Relaxed crystal structures

SrPd2Zn9 (I41/amd), relaxed in r2SCAN:
{"group": "I4_1/amd", "origin": 2, "cell": {"a": 10.6, "c": 6.943}, "sites": [["Sr", "4a", 0, 0.75, 0.125], ["Pd", "8d", 0, 0, 0.5], ["Zn", "4b", 0, 0.25, 0.375], ["Zn", "32i", 0.1228, 0.0415, 0.1828]]}

LaZn9Al2 (I41/amd), relaxed in r2SCAN:
{"group": "I4_1/amd", "origin": 2, "cell": {"a": 10.541, "c": 7.004}, "sites": [["La", "4a", 0, 0.75, 0.125], ["Zn", "4b", 0, 0.25, 0.375], ["Zn", "32i", 0.1225, 0.0433, 0.1761], ["Al", "8d", 0, 0, 0.5]]}

MgZn9Al2 (I41/amd), relaxed in r2SCAN:
{"group": "I4_1/amd", "origin": 2, "cell": {"a": 10.537, "c": 6.855}, "sites": [["Mg", "4a", 0, 0.75, 0.125], ["Zn", "4b", 0, 0.25, 0.375], ["Zn", "32i", 0.1208, 0.0447, 0.1726], ["Al", "8d", 0, 0, 0.5]]}

BaPd2Cd9 (I41/amd), relaxed in r2SCAN:
{"group": "I4_1/amd", "origin": 2, "cell": {"a": 11.781, "c": 7.631}, "sites": [["Ba", "4a", 0, 0.75, 0.125], ["Pd", "8d", 0, 0, 0.5], ["Cd", "4b", 0, 0.25, 0.375], ["Cd", "32i", 0.1219, 0.0477, 0.1877]]}

CaIr2Zn9 (I41/amd), relaxed in r2SCAN:
{"group": "I4_1/amd", "origin": 2, "cell": {"a": 10.464, "c": 6.899}, "sites": [["Ca", "4a", 0, 0.75, 0.125], ["Ir", "8d", 0, 0, 0.5], ["Zn", "4b", 0, 0.25, 0.375], ["Zn", "32i", 0.1219, 0.0417, 0.1831]]}

SrCu9Zn2 (I41/amd), relaxed in r2SCAN:
{"group": "I4_1/amd", "origin": 2, "cell": {"a": 10.105, "c": 6.592}, "sites": [["Sr", "4a", 0, 0.75, 0.125], ["Cu", "4b", 0, 0.25, 0.375], ["Cu", "32i", 0.1245, 0.0413, 0.1859], ["Zn", "8d", 0, 0, 0.5]]}

SrPd2Cd9 (I41/amd), relaxed in r2SCAN:
{"group": "I4_1/amd", "origin": 2, "cell": {"a": 11.692, "c": 7.577}, "sites": [["Sr", "4a", 0, 0.75, 0.125], ["Pd", "8d", 0, 0, 0.5], ["Cd", "4b", 0, 0.25, 0.375], ["Cd", "32i", 0.1214, 0.0479, 0.1846]]}

LaCd9Al2 (I41/amd), relaxed in r2SCAN:
{"group": "I4_1/amd", "origin": 2, "cell": {"a": 11.632, "c": 7.762}, "sites": [["La", "4a", 0, 0.75, 0.125], ["Cd", "4b", 0, 0.25, 0.375], ["Cd", "32i", 0.1212, 0.0498, 0.1739], ["Al", "8d", 0, 0, 0.5]]}

LaZn9Al2 (I41/amd), relaxed in LDA:
{"group": "I4_1/amd", "origin": 2, "cell": {"a": 10.335, "c": 6.898}, "sites": [["La", "4a", 0, 0.75, 0.125], ["Zn", "4b", 0, 0.25, 0.375], ["Zn", "32i", 0.122, 0.0429, 0.1742], ["Al", "8d", 0, 0, 0.5]]}
